Relaxed crystal structures

YMnGe (Pnma), relaxed in PBE:
{"group": "Pnma", "cell": {"a": 7.034, "b": 4.141, "c": 7.991}, "sites": [["Y", "4c", 0.0186, 0.25, 0.1841], ["Mn", "4c", 0.1407, 0.25, 0.5603], ["Ge", "4c", 0.2777, 0.25, 0.8833]]}

MnPt3Ge (P4/nmm), relaxed in PBE:
{"group": "P4/nmm", "origin": 2, "cell": {"a": 3.993, "c": 10.119}, "sites": [["Pt", "2a", 0.75, 0.25, 0], ["Pt", "4f", 0.75, 0.25, 0.3188], ["Ge", "2c", 0.25, 0.25, 0.157], ["Mn", "2c", 0.25, 0.25, 0.5033]]}

MnPd3Ge (P4/nmm), relaxed in PBE:
{"group": "P4/nmm", "origin": 2, "cell": {"a": 4.031, "c": 9.862}, "sites": [["Pd", "2a", 0.75, 0.25, 0], ["Pd", "4f", 0.75, 0.25, 0.3134], ["Ge", "2c", 0.25, 0.25, 0.1564], ["Mn", "2c", 0.25, 0.25, 0.5033]]}

MnNi3Ge (P4/nmm), relaxed in PBE:
{"group": "P4/nmm", "origin": 2, "cell": {"a": 3.669, "c": 9.57}, "sites": [["Ni", "2a", 0.75, 0.25, 0], ["Ni", "4f", 0.75, 0.25, 0.3169], ["Ge", "2c", 0.25, 0.25, 0.1567], ["Mn", "2c", 0.25, 0.25, 0.5021]]}

MnNi3Ge (P4/nmm), relaxed in PBE:
{"group": "P4/nmm", "origin": 2, "cell": {"a": 3.558, "c": 9.624}, "sites": [["Ni", "2c", 0.25, 0.25, 0.9004], ["Ni", "4f", 0.75, 0.25, 0.3112], ["Ge", "2c", 0.25, 0.25, 0.1427], ["Mn", "2c", 0.25, 0.25, 0.5055]]}

MnCu3Ge (P4/nmm), relaxed in PBE:
{"group": "P4/nmm", "origin": 2, "cell": {"a": 3.706, "c": 9.84}, "sites": [["Cu", "2c", 0.25, 0.25, 0.8726], ["Cu", "4f", 0.75, 0.25, 0.3105], ["Ge", "2c", 0.25, 0.25, 0.1216], ["Mn", "2c", 0.25, 0.25, 0.5006]]}

Mn3Ge (P63/mmc), relaxed in PBE:
{"group": "P6_3/mmc", "cell": {"a": 5.155, "c": 4.219}, "sites": [["Mn", "6h", 0.8369, 0.6738, 0.25], ["Ge", "2c", "1/3", "2/3", 0.25]]}
